Relaxed structures: Fd-3m PrPt2(110) on Fm-3m Cu(110)

2 cells of PrPt2(110) on 9 of Cu(110), with [001] along [1-1-4]; the film is strained by −2.5% and −2.5% in the plane and +3.1% along its normal. The learned potential PET-MAD placed the film on the substrate, for up to three pairs of terminations. DFT then relaxed up to 6 Å on each side of the interface, with the rest of the substrate held and the rest of the film rigid, and the same atoms of each slab alone.

The interface (90 Cu, 20 Pr and 40 Pt atoms), relaxed in r2SCAN+rVV10:
150
Lattice="2.5239 7.1388 0 -10.0957 3.5694 0 0 0 40.32" pbc="T T F"
Cu -3.782 1.783 7.396
Cu -1.258 1.783 7.396
Cu -8.83 5.352 7.396
Cu -6.306 5.352 7.396
Cu -3.782 5.352 7.396
Cu -1.258 5.352 7.396
Cu 1.266 5.352 7.396
Cu -6.306 8.921 7.396
Cu -3.782 8.921 7.396
Cu -10.092 3.568 8.531
Cu -7.568 3.568 8.531
Cu -5.044 3.568 8.531
Cu -2.52 3.568 8.531
Cu 0.004 3.568 8.531
Cu -7.568 7.137 8.531
Cu -5.044 7.137 8.531
Cu -2.52 7.137 8.531
Cu 0.004 7.137 8.531
Cu -3.781 1.785 9.829
Cu -1.257 1.785 9.829
Cu -8.829 5.354 9.829
Cu -6.305 5.354 9.829
Cu -3.781 5.354 9.829
Cu -1.257 5.354 9.829
Cu 1.267 5.354 9.829
Cu -6.305 8.924 9.829
Cu -3.781 8.924 9.829
Cu -10.094 3.569 11.064
Cu -7.57 3.569 11.064
Cu -5.046 3.569 11.064
Cu -2.523 3.569 11.064
Cu 0.001 3.569 11.064
Cu -7.57 7.139 11.064
Cu -5.046 7.139 11.064
Cu -2.523 7.139 11.064
Cu 0.001 7.139 11.064
Cu -3.786 1.785 12.302
Cu -1.262 1.785 12.302
Cu -8.834 5.354 12.302
Cu -6.31 5.354 12.302
Cu -3.786 5.354 12.302
Cu -1.262 5.354 12.302
Cu 1.262 5.354 12.302
Cu -6.31 8.924 12.302
Cu -3.786 8.923 12.302
Cu -7.591 3.579 13.543
Cu -5.052 7.129 13.534
Cu -2.512 7.138 13.543
Cu -0.018 0.012 13.579
Cu -5.047 3.568 13.561
Cu -2.514 3.566 13.578
Cu -0.003 3.57 13.594
Cu -7.58 7.132 13.576
Cu -0.001 7.145 13.584
Cu -3.777 1.817 14.846
Cu -6.323 5.336 14.807
Cu -3.768 5.335 14.805
Cu -6.34 8.914 14.81
Cu -3.799 8.934 14.761
Cu -1.273 1.814 14.891
Cu -1.245 5.347 14.864
Cu 1.253 5.346 14.856
Cu -8.873 5.357 14.853
Cu -7.624 3.573 16.02
Cu -5.061 7.107 15.98
Cu -2.499 7.151 15.996
Cu -5.045 3.598 16.094
Cu -7.605 7.072 16.101
Cu 2.47 7.136 16.108
Cu 0.003 7.17 16.113
Cu -2.5 3.615 16.155
Cu -0.002 3.58 16.178
Cu -3.799 8.929 17.161
Cu -6.357 5.286 17.336
Cu -3.781 5.396 17.3
Cu -6.369 8.824 17.281
Cu -3.721 1.889 17.372
Cu -8.906 5.265 17.443
Cu 1.244 5.306 17.392
Cu -1.274 5.435 17.437
Cu -1.24 1.911 17.502
Cu -5.066 7.186 18.398
Cu -2.582 7.35 18.405
Cu -7.539 3.37 18.452
Cu -7.712 6.915 18.613
Cu 0.139 7.24 18.587
Cu -7.456 10.467 18.582
Cu -2.66 3.749 18.817
Cu -0.052 3.841 18.85
Pt -5.209 2.654 19.307
Cu -5.036 5.05 19.341
Pt -0.537 1.645 20.004
Pt -1.5 5.923 20.011
Pt -6.471 8.46 20.065
Pr -3.21 1.712 21.148
Pr -8.086 3.825 21.151
Pr 1.197 6.081 21.196
Pt -8.569 6.718 21.169
Pr -3.826 7.846 21.17
Pt -3.546 4.758 21.382
Pt -1.048 3.835 21.512
Pt -6.009 5.875 21.469
Pt -5.463 3.482 22.694
Pt -0.266 1.652 22.762
Pt -1.663 6.157 22.756
Pt -6.77 8.042 22.782
Pr -2.624 3.419 24.127
Pr 0.548 4.414 24.122
Pr -7.634 5.27 24.146
Pr -4.468 6.228 24.133
Pt 0.254 7.508 24.11
Pt -2.28 8.413 24.113
Pt -4.808 9.296 24.133
Pt -7.317 10.195 24.228
Pt -0.394 1.714 25.536
Pt -5.442 3.499 25.536
Pt -1.654 6.177 25.536
Pt -6.702 7.962 25.536
Pr -3.223 1.739 26.95
Pr -8.271 3.524 26.95
Pt -1.025 3.946 26.951
Pt -3.546 4.836 26.95
Pt -6.073 5.731 26.951
Pr 1.173 6.15 26.952
Pt -8.594 6.62 26.95
Pr -3.874 7.935 26.952
Pt -0.396 1.701 28.371
Pt -5.444 3.486 28.371
Pt -1.647 6.186 28.377
Pt -6.695 7.971 28.377
Pr -2.636 3.388 29.758
Pr 0.594 4.493 29.756
Pr -7.684 5.173 29.758
Pr -4.453 6.278 29.756
Pt 0.243 7.51 29.857
Pt -2.279 8.41 29.852
Pt -4.804 9.295 29.857
Pt -7.327 10.194 29.852
Pt -0.502 1.392 31.618
Pt -5.55 3.177 31.618
Pt -1.546 6.484 31.598
Pt -6.594 8.269 31.598
Pt -1.014 3.943 32.267
Pt -3.543 4.823 32.27
Pt -6.062 5.728 32.267
Pt -8.591 6.608 32.27
Pr -3.149 1.937 32.893
Pr -8.197 3.722 32.893
Pr 1.108 5.95 32.885
Pr -3.94 7.735 32.885

The strained slab of Fd-3m PrPt2(110) alone (20 Pr and 40 Pt atoms), relaxed in r2SCAN+rVV10:
60
Lattice="2.5239 7.1388 0 -10.0957 3.5694 0 0 0 26.88" pbc="T T F"
Pr -3.099 2.18 6.776
Pr -8.147 3.965 6.775
Pt -0.407 1.76 7.311
Pt -5.456 3.545 7.311
Pt -1.519 6.643 7.475
Pt -6.567 8.427 7.475
Pr 1.227 6.381 8.497
Pr -3.821 8.165 8.497
Pt -1.02 4.049 8.59
Pt -3.535 4.934 8.588
Pt -6.068 5.834 8.59
Pt -8.583 6.719 8.589
Pt -0.398 1.783 10.001
Pt -5.446 3.568 10.001
Pt -1.684 6.179 10.08
Pt -6.732 7.964 10.08
Pr -2.688 3.339 11.08
Pr -7.736 5.124 11.08
Pr 0.528 4.404 11.386
Pr -4.519 6.189 11.386
Pt 0.219 7.506 11.43
Pt -2.329 8.407 11.431
Pt -4.829 9.291 11.43
Pt -7.377 10.192 11.431
Pt -0.418 1.728 12.784
Pt -5.466 3.513 12.784
Pt -1.679 6.192 12.784
Pt -6.727 7.976 12.784
Pr -3.248 1.754 14.198
Pr -8.296 3.538 14.198
Pt -1.05 3.961 14.199
Pt -3.571 4.85 14.198
Pt -6.098 5.745 14.199
Pr 1.149 6.165 14.2
Pt -8.619 6.635 14.198
Pr -3.899 7.949 14.2
Pt -0.421 1.716 15.619
Pt -5.469 3.5 15.619
Pt -1.672 6.201 15.626
Pt -6.72 7.985 15.626
Pr -2.66 3.403 17.006
Pr 0.57 4.508 17.004
Pr -7.708 5.188 17.006
Pr -4.478 6.292 17.004
Pt 0.219 7.525 17.105
Pt -2.304 8.424 17.101
Pt -4.829 9.309 17.105
Pt -7.352 10.209 17.101
Pt -1.571 6.499 18.846
Pt -6.619 8.283 18.846
Pt -0.526 1.407 18.866
Pt -5.574 3.191 18.866
Pt -1.039 3.958 19.515
Pt -3.568 4.837 19.518
Pt -6.087 5.743 19.515
Pt -8.616 6.622 19.518
Pr -3.174 1.951 20.141
Pr -8.222 3.736 20.141
Pr 1.083 5.965 20.134
Pr -3.965 7.749 20.134

The interface (90 Cu, 20 Pr and 40 Pt atoms), relaxed in r2SCAN+rVV10:
150
Lattice="2.5239 7.1388 0 -10.0957 3.5694 0 0 0 40.32" pbc="T T F"
Cu -3.782 1.783 7.125
Cu -1.258 1.783 7.125
Cu -8.83 5.352 7.125
Cu -6.306 5.352 7.125
Cu -3.782 5.352 7.125
Cu -1.258 5.352 7.125
Cu 1.266 5.352 7.125
Cu -6.306 8.921 7.125
Cu -3.782 8.921 7.125
Cu -10.092 3.568 8.26
Cu -7.568 3.568 8.26
Cu -5.044 3.568 8.26
Cu -2.52 3.568 8.26
Cu 0.004 3.568 8.26
Cu -7.568 7.137 8.26
Cu -5.044 7.137 8.26
Cu -2.52 7.137 8.26
Cu 0.004 7.137 8.26
Cu -3.781 1.785 9.557
Cu -1.257 1.785 9.557
Cu -8.829 5.354 9.557
Cu -6.305 5.354 9.557
Cu -3.781 5.354 9.557
Cu -1.257 5.354 9.557
Cu 1.267 5.354 9.557
Cu -6.305 8.924 9.557
Cu -3.781 8.924 9.557
Cu -10.094 3.569 10.792
Cu -7.57 3.569 10.792
Cu -5.046 3.569 10.792
Cu -2.523 3.569 10.792
Cu 0.001 3.569 10.792
Cu -7.57 7.139 10.792
Cu -5.046 7.139 10.792
Cu -2.523 7.139 10.792
Cu 0.001 7.139 10.792
Cu -3.786 1.785 12.03
Cu -1.262 1.785 12.03
Cu -8.834 5.354 12.03
Cu -6.31 5.354 12.03
Cu -3.786 5.354 12.03
Cu -1.262 5.354 12.03
Cu 1.262 5.354 12.03
Cu -6.31 8.924 12.03
Cu -3.786 8.923 12.03
Cu -7.582 3.573 13.275
Cu -5.051 3.569 13.29
Cu -2.52 3.568 13.302
Cu 0.004 3.575 13.309
Cu -7.573 7.136 13.309
Cu -5.042 7.134 13.286
Cu -2.515 7.141 13.267
Cu 0.002 7.147 13.297
Cu 2.513 7.138 13.305
Cu -6.307 5.346 14.55
Cu -3.774 5.335 14.55
Cu -6.327 8.906 14.545
Cu -3.795 8.935 14.528
Cu -3.781 1.825 14.587
Cu -1.256 1.816 14.577
Cu -1.241 5.347 14.56
Cu 1.265 5.344 14.598
Cu -8.853 5.363 14.55
Cu -7.623 3.574 15.741
Cu -2.506 7.156 15.699
Cu -5.052 3.58 15.819
Cu -2.492 3.599 15.849
Cu -5.027 7.105 15.778
Cu 2.476 7.14 15.826
Cu -0.004 7.19 15.775
Cu 0.026 3.584 15.873
Cu -7.56 7.077 15.853
Cu -6.334 8.848 17.008
Cu -3.807 8.999 17.012
Cu -6.323 5.213 17.097
Cu -8.877 5.318 17.078
Cu -3.771 5.309 17.078
Cu -1.198 5.393 17.079
Cu -1.254 1.906 17.171
Cu 1.297 5.272 17.19
Cu -3.794 2.061 17.277
Cu -2.584 7.343 18.011
Cu 0.1 7.257 18.139
Cu -7.592 3.451 18.196
Cu -5.075 6.975 18.19
Cu -10.07 3.568 18.288
Cu -7.617 6.816 18.392
Cu 0.033 3.54 18.526
Cu -2.459 3.794 18.462
Cu -5.111 3.837 18.829
Pt -1.429 6.019 19.598
Pt -6.427 8.679 19.557
Pt -5.926 5.898 20.435
Pr -3.095 1.809 20.52
Pt -3.515 4.77 20.735
Pr -3.777 7.964 20.651
Pr 1.23 6.08 20.764
Pt -8.543 6.761 20.81
Pt -1.014 3.8 20.911
Pr -8.126 3.924 20.87
Pt -5.441 3.525 22.064
Pt -0.316 1.664 22.221
Pt -6.573 7.902 22.246
Pt -1.659 6.101 22.268
Pr -4.425 6.196 23.524
Pt -2.232 8.419 23.514
Pr -2.599 3.412 23.566
Pr 0.594 4.405 23.636
Pt 0.284 7.485 23.558
Pt -4.744 9.331 23.601
Pt -7.282 10.146 23.606
Pr -7.577 5.301 23.681
Pt -0.348 1.669 25.019
Pt -5.362 3.499 24.967
Pt -1.607 6.213 25.02
Pt -6.612 7.964 25.016
Pr -3.158 1.736 26.393
Pr -8.206 3.52 26.393
Pt -0.96 3.943 26.394
Pt -3.481 4.832 26.393
Pt -6.008 5.727 26.394
Pr 1.239 6.147 26.395
Pt -8.529 6.617 26.393
Pr -3.809 7.931 26.395
Pt -0.323 1.726 27.845
Pt -5.371 3.511 27.845
Pt -1.581 6.193 27.766
Pt -6.629 7.977 27.766
Pr 0.616 4.386 29.198
Pr -4.432 6.17 29.198
Pt -2.23 8.396 29.246
Pt -7.278 10.181 29.246
Pr -2.606 3.307 29.337
Pr -7.654 5.091 29.337
Pt 0.311 7.495 29.251
Pt -4.737 9.28 29.251
Pt -1.606 6.125 30.511
Pt -6.654 7.91 30.511
Pt -0.438 1.386 31.05
Pt -5.486 3.171 31.05
Pt -0.964 3.889 31.873
Pt -3.52 4.802 31.875
Pt -6.012 5.674 31.873
Pt -8.568 6.587 31.875
Pr 1.191 6.037 32.304
Pr -3.857 7.822 32.304
Pr -3.046 2.092 32.733
Pr -8.094 3.876 32.733
Pt -1.474 6.522 33.149
Pt -6.522 8.306 33.149

The strained slab of Fd-3m PrPt2(110) alone (20 Pr and 40 Pt atoms), relaxed in r2SCAN+rVV10:
60
Lattice="2.5239 7.1388 0 -10.0957 3.5694 0 0 0 26.88" pbc="T T F"
Pt -1.522 6.393 6.724
Pt -6.57 8.178 6.724
Pr -3.119 1.877 7.531
Pr -8.167 3.662 7.531
Pr 1.172 5.983 7.72
Pr -3.875 7.768 7.72
Pt -0.98 3.882 8.026
Pt -3.522 4.781 8.026
Pt -6.028 5.667 8.026
Pt -8.569 6.566 8.026
Pt -0.433 1.44 8.914
Pt -5.481 3.225 8.914
Pt -1.621 6.111 9.37
Pt -6.669 7.895 9.37
Pr -2.586 3.381 10.633
Pr -7.634 5.166 10.633
Pt 0.295 7.492 10.621
Pt -2.243 8.39 10.62
Pt -4.753 9.277 10.621
Pt -7.291 10.174 10.62
Pr 0.607 4.382 10.702
Pr -4.441 6.167 10.702
Pt -0.335 1.718 12.021
Pt -5.383 3.503 12.021
Pt -1.588 6.204 12.09
Pt -6.636 7.989 12.09
Pr -3.165 1.74 13.45
Pr -8.213 3.524 13.45
Pt -0.967 3.947 13.451
Pt -3.488 4.836 13.45
Pt -6.015 5.731 13.451
Pr 1.231 6.151 13.452
Pt -8.536 6.621 13.45
Pr -3.817 7.936 13.452
Pt -1.588 6.197 14.823
Pt -6.636 7.982 14.823
Pt -0.33 1.73 14.902
Pt -5.378 3.515 14.902
Pr 0.608 4.39 16.255
Pr -4.439 6.174 16.255
Pt 0.303 7.499 16.309
Pt -2.237 8.4 16.303
Pt -4.745 9.284 16.309
Pt -7.285 10.185 16.303
Pr -2.613 3.311 16.394
Pr -7.661 5.095 16.394
Pt -1.614 6.129 17.569
Pt -6.661 7.914 17.569
Pt -0.446 1.39 18.107
Pt -5.494 3.175 18.107
Pt -0.971 3.893 18.93
Pt -3.527 4.806 18.932
Pt -6.019 5.678 18.93
Pt -8.575 6.591 18.932
Pr 1.183 6.042 19.361
Pr -3.865 7.826 19.361
Pr -3.053 2.096 19.79
Pr -8.101 3.88 19.79
Pt -1.481 6.526 20.206
Pt -6.529 8.31 20.206

The interface (90 Cu, 20 Pr and 40 Pt atoms), relaxed in r2SCAN+rVV10:
150
Lattice="2.5239 7.1388 0 -10.0957 3.5694 0 0 0 40.32" pbc="T T F"
Cu -3.782 1.783 6.972
Cu -1.258 1.783 6.972
Cu -8.83 5.352 6.972
Cu -6.306 5.352 6.972
Cu -3.782 5.352 6.972
Cu -1.258 5.352 6.972
Cu 1.266 5.352 6.972
Cu -6.306 8.921 6.972
Cu -3.782 8.921 6.972
Cu -10.092 3.568 8.107
Cu -7.568 3.568 8.107
Cu -5.044 3.568 8.107
Cu -2.52 3.568 8.107
Cu 0.004 3.568 8.107
Cu -7.568 7.137 8.107
Cu -5.044 7.137 8.107
Cu -2.52 7.137 8.107
Cu 0.004 7.137 8.107
Cu -3.781 1.785 9.405
Cu -1.257 1.785 9.405
Cu -8.829 5.354 9.405
Cu -6.305 5.354 9.405
Cu -3.781 5.354 9.405
Cu -1.257 5.354 9.405
Cu 1.267 5.354 9.405
Cu -6.305 8.924 9.405
Cu -3.781 8.924 9.405
Cu -10.094 3.569 10.64
Cu -7.57 3.569 10.64
Cu -5.046 3.569 10.64
Cu -2.523 3.569 10.64
Cu 0.001 3.569 10.64
Cu -7.57 7.139 10.64
Cu -5.046 7.139 10.64
Cu -2.523 7.139 10.64
Cu 0.001 7.139 10.64
Cu -3.786 1.785 11.878
Cu -1.262 1.785 11.878
Cu -8.834 5.354 11.878
Cu -6.31 5.354 11.878
Cu -3.786 5.354 11.878
Cu -1.262 5.354 11.878
Cu 1.262 5.354 11.878
Cu -6.31 8.924 11.878
Cu -3.786 8.923 11.878
Cu -0.004 0.003 13.144
Cu -7.568 3.567 13.143
Cu -5.035 3.57 13.144
Cu -0.001 3.581 13.122
Cu -7.572 7.14 13.121
Cu -5.046 7.129 13.12
Cu -0.012 7.139 13.145
Cu -2.518 3.576 13.171
Cu -2.529 7.134 13.171
Cu -3.785 1.786 14.423
Cu -1.27 1.785 14.401
Cu -8.836 5.344 14.392
Cu -6.31 5.333 14.396
Cu -3.771 5.341 14.447
Cu -1.276 5.371 14.447
Cu 1.263 5.378 14.399
Cu -6.307 8.936 14.391
Cu -3.777 8.926 14.401
Cu 0.02 3.591 15.565
Cu -7.571 7.14 15.585
Cu -5.066 7.122 15.563
Cu -10.094 3.57 15.666
Cu -7.573 3.571 15.664
Cu -5.027 3.563 15.655
Cu -0.019 7.149 15.657
Cu -2.483 3.585 15.755
Cu -2.563 7.128 15.759
Cu -3.785 1.789 16.922
Cu -1.187 1.798 16.893
Cu -8.818 5.321 16.938
Cu -3.857 8.917 16.893
Cu -6.323 8.96 16.939
Cu -6.285 5.264 16.954
Cu 1.241 5.449 16.963
Cu -3.724 5.242 17.097
Cu -1.315 5.475 17.101
Cu 0.004 3.656 17.913
Cu -5.046 7.053 17.908
Cu -7.569 7.138 17.955
Cu -5.072 3.37 18.108
Cu 0.03 7.354 18.11
Cu -7.566 3.585 18.215
Cu -7.571 10.698 18.218
Cu -2.342 3.373 18.443
Cu -2.706 7.369 18.467
Pt -3.776 1.806 19.896
Pr -4.227 5.051 20.199
Pr -0.81 5.685 20.199
Pt -1.296 0.883 20.28
Pt -6.259 2.728 20.291
Pr -9.097 6.362 20.29
Pr -6.032 7.965 20.271
Pt -8.825 3.594 20.471
Pt -2.016 3.175 21.499
Pt -3.019 7.558 21.472
Pt -6.86 4.92 21.702
Pt 1.826 5.828 21.694
Pr -4.68 3.185 23.013
Pt -0.023 4.415 23
Pt -2.515 5.379 23.021
Pt -5.006 6.342 22.996
Pt -7.561 7.163 23.012
Pr -0.354 7.572 22.984
Pr -5.322 9.377 23.138
Pr 0.289 1.376 23.151
Pt -1.903 3.158 24.443
Pt -3.123 7.609 24.438
Pt -6.883 4.992 24.484
Pt 1.856 5.776 24.482
Pt -1.252 0.925 25.838
Pt -3.773 1.814 25.837
Pt -6.3 2.709 25.838
Pr 0.946 3.129 25.839
Pt -8.821 3.599 25.837
Pr -4.101 4.914 25.839
Pr -0.926 5.856 25.838
Pr -5.974 7.641 25.838
Pt -1.883 3.154 27.255
Pt -6.93 4.939 27.255
Pt 1.905 5.833 27.255
Pt -3.143 7.618 27.255
Pt 0.018 4.465 28.627
Pt -2.539 5.367 28.623
Pt -5.03 6.25 28.627
Pt -7.587 7.152 28.623
Pr 0.32 1.366 28.697
Pr -4.728 3.151 28.697
Pr -0.402 7.363 29.057
Pr -5.449 9.148 29.057
Pt -1.885 3.148 29.966
Pt -6.932 4.933 29.966
Pt 1.907 5.849 30.09
Pt -3.141 7.633 30.09
Pt -1.208 1.044 31.481
Pt -3.725 1.939 31.483
Pt -6.256 2.829 31.481
Pt -8.773 3.723 31.483
Pr 1.027 3.33 31.703
Pr -4.021 5.115 31.703
Pt -1.682 3.69 32.566
Pt -6.73 5.474 32.566
Pt 1.932 5.874 32.817
Pt -3.116 7.659 32.817
Pr -0.691 6.488 33.294
Pr -5.739 8.273 33.294

The strained slab of Fd-3m PrPt2(110) alone (20 Pr and 40 Pt atoms), relaxed in r2SCAN+rVV10:
60
Lattice="2.5239 7.1388 0 -10.0957 3.5694 0 0 0 26.88" pbc="T T F"
Pr 0.885 2.949 6.935
Pr -4.162 4.733 6.935
Pr -0.87 6.015 6.934
Pr -5.918 7.799 6.934
Pt -1.253 0.916 7.426
Pt -3.777 1.807 7.426
Pt -6.301 2.701 7.426
Pt -8.825 3.592 7.426
Pt -1.796 3.399 8.195
Pt -6.843 5.183 8.195
Pt 1.812 5.57 8.189
Pt -3.236 7.354 8.189
Pt 0.01 4.483 9.846
Pt -2.517 5.377 9.846
Pt -5.038 6.268 9.846
Pt -7.565 7.162 9.846
Pr 0.349 1.432 9.945
Pr -4.699 3.217 9.945
Pr -0.332 7.536 9.93
Pr -5.38 9.321 9.93
Pt -1.882 3.156 11.287
Pt -6.93 4.941 11.287
Pt 1.901 5.822 11.286
Pt -3.147 7.607 11.286
Pt -1.252 0.925 12.681
Pt -3.773 1.814 12.68
Pt -6.3 2.709 12.681
Pr 0.947 3.129 12.682
Pt -8.821 3.599 12.68
Pr -4.101 4.913 12.682
Pr -0.926 5.856 12.68
Pr -5.974 7.641 12.68
Pt -1.882 3.154 14.097
Pt -6.93 4.939 14.097
Pt 1.905 5.833 14.098
Pt -3.143 7.618 14.098
Pr 0.321 1.366 15.54
Pr -4.727 3.151 15.54
Pt 0.019 4.465 15.469
Pt -2.539 5.367 15.466
Pt -5.029 6.25 15.469
Pt -7.587 7.152 15.466
Pr -0.401 7.363 15.9
Pr -5.449 9.147 15.9
Pt -1.884 3.148 16.808
Pt -6.932 4.933 16.808
Pt 1.907 5.849 16.932
Pt -3.14 7.633 16.932
Pt -1.208 1.044 18.323
Pt -3.725 1.939 18.326
Pt -6.255 2.829 18.323
Pt -8.773 3.723 18.326
Pr 1.027 3.33 18.545
Pr -4.021 5.115 18.545
Pt -1.682 3.69 19.408
Pt -6.73 5.474 19.408
Pt 1.932 5.874 19.66
Pt -3.115 7.659 19.66
Pr -0.691 6.488 20.137
Pr -5.739 8.273 20.137
